Relaxed structures from a DFT study of atomic Cl adsorbed on Ge(100)-(2×1), with one Cl on each dimer atom

They can include metastable forms and reference structures, such as a clean host or a free molecule. Learned potentials proposed many of the starting structures, and made any amorphous part.

A slab (Cl9Ge56H16, net moment 1 μB), relaxed in r2SCAN+rVV10 with the first 32 atoms held:
81
Lattice="11.3135 0 0 0 11.3135 0 0 0 28" pbc="T T F"
H 3.676 0.848 5.005
H 9.331 0.846 5
H 4.809 1.98 5.005
H 10.467 1.982 5
H 0.846 3.675 5
H 6.505 3.676 5.005
H 1.982 4.811 5
H 7.637 4.809 5.005
H 3.675 6.503 5
H 9.333 6.505 5.005
H 4.811 7.639 5
H 10.465 7.637 5.005
H 0.848 9.333 5.005
H 6.503 9.331 5
H 1.98 10.465 5.005
H 7.639 10.467 5
Ge 2.828 0 5.937
Ge 8.485 0 5.937
Ge 0 2.828 5.937
Ge 5.657 2.828 5.937
Ge 2.828 5.657 5.937
Ge 8.485 5.657 5.937
Ge 0 8.485 5.937
Ge 5.657 8.485 5.937
Ge 1.414 1.414 7.351
Ge 7.071 1.414 7.351
Ge 4.243 4.243 7.351
Ge 9.899 4.243 7.351
Ge 1.414 7.071 7.351
Ge 7.071 7.071 7.351
Ge 4.243 9.899 7.351
Ge 9.899 9.899 7.351
Ge 11.293 0.026 8.757
Ge 2.806 2.849 8.756
Ge 8.502 2.819 8.756
Ge 0.007 5.643 8.759
Ge 5.64 5.677 8.763
Ge 2.86 8.462 8.75
Ge 8.469 8.495 8.761
Ge 5.683 11.281 8.762
Ge 4.243 1.413 10.08
Ge 7.083 4.257 10.105
Ge 9.889 7.066 10.116
Ge 1.429 9.9 10.068
Ge 9.893 1.429 10.239
Ge 1.399 4.241 10.233
Ge 4.238 7.062 10.251
Ge 7.071 9.87 10.255
Ge 0.026 8.492 11.44
Ge 5.658 2.84 11.454
Ge 8.479 5.658 11.525
Ge 2.836 11.31 11.451
Ge 11.305 2.843 11.708
Ge 2.814 5.649 11.691
Ge 5.652 8.455 11.737
Ge 8.488 11.31 11.675
Ge 1.49 1.359 12.979
Ge 6.969 1.443 12.968
Ge 4.317 4.198 12.982
Ge 1.342 7.131 12.999
Ge 10.01 9.87 12.953
Ge 4.173 9.957 13.008
Ge 9.839 4.316 13.068
Ge 7.157 7.01 13.099
Ge 3.351 2.326 14.239
Ge 2.302 9.005 14.248
Ge 0.552 10.803 14.25
Ge 5.104 0.525 14.26
Ge 8.02 3.187 14.291
Ge 10.8 6.22 14.318
Ge 9.05 8.07 14.267
Ge 6.672 5.274 14.823
Cl 4.75 5.504 15.822
Cl 8.755 2.315 16.114
Cl 8.513 9.038 16.116
Cl 5.604 0.062 16.297
Cl 2.717 2.7 16.258
Cl 0.223 5.696 16.269
Cl 2.813 8.561 16.288
Cl 0.124 11.259 16.302
Cl 7.986 5.764 16.503

A slab (Cl8Ge56H16), relaxed in r2SCAN+rVV10 with the first 32 atoms held:
80
Lattice="11.3135 0 0 0 11.3135 0 0 0 28" pbc="T T F"
H 3.676 0.848 5.005
H 9.331 0.846 5
H 4.809 1.98 5.005
H 10.467 1.982 5
H 0.846 3.675 5
H 6.505 3.676 5.005
H 1.982 4.811 5
H 7.637 4.809 5.005
H 3.675 6.503 5
H 9.333 6.505 5.005
H 4.811 7.639 5
H 10.465 7.637 5.005
H 0.848 9.333 5.005
H 6.503 9.331 5
H 1.98 10.465 5.005
H 7.639 10.467 5
Ge 2.828 0 5.937
Ge 8.485 0 5.937
Ge 0 2.828 5.937
Ge 5.657 2.828 5.937
Ge 2.828 5.657 5.937
Ge 8.485 5.657 5.937
Ge 0 8.485 5.937
Ge 5.657 8.485 5.937
Ge 1.414 1.414 7.351
Ge 7.071 1.414 7.351
Ge 4.243 4.243 7.351
Ge 9.899 4.243 7.351
Ge 1.414 7.071 7.351
Ge 7.071 7.071 7.351
Ge 4.243 9.899 7.351
Ge 9.899 9.899 7.351
Ge 8.544 2.77 8.715
Ge 0.029 5.636 8.744
Ge 8.454 8.508 8.744
Ge 5.638 0.047 8.797
Ge 11.305 0.007 8.753
Ge 2.803 2.867 8.779
Ge 5.639 5.662 8.763
Ge 2.846 8.441 8.767
Ge 7.156 4.228 10.005
Ge 9.943 7.105 10.051
Ge 1.434 9.906 10.096
Ge 9.895 1.378 10.234
Ge 4.259 1.549 10.217
Ge 7.014 9.881 10.205
Ge 1.386 4.242 10.265
Ge 4.193 7.004 10.278
Ge 8.541 5.663 11.366
Ge 2.825 0.019 11.48
Ge 11.309 8.5 11.471
Ge 5.818 2.988 11.57
Ge 8.465 11.235 11.635
Ge 11.281 2.812 11.692
Ge 5.59 8.465 11.659
Ge 2.726 5.646 11.806
Ge 7.004 6.857 12.848
Ge 7.03 1.374 12.949
Ge 1.381 1.285 13
Ge 9.795 4.29 12.984
Ge 9.834 9.733 12.971
Ge 4.114 9.922 13.024
Ge 1.253 7.158 13.083
Ge 6.039 4.688 13.518
Ge 3.695 4.489 13.822
Ge 5.133 0.484 14.21
Ge 7.94 3.239 14.208
Ge 8.812 7.838 14.197
Ge 0.345 10.758 14.231
Ge 10.667 6.163 14.287
Ge 2.195 9.063 14.311
Ge 3.22 2.132 14.38
Cl 2.977 5.652 15.511
Cl 5.757 0.022 16.218
Cl 11.015 0.027 16.2
Cl 8.231 8.414 16.188
Cl 8.289 3.047 16.318
Cl 10.973 5.716 16.366
Cl 2.674 8.865 16.4
Cl 2.693 2.161 16.466
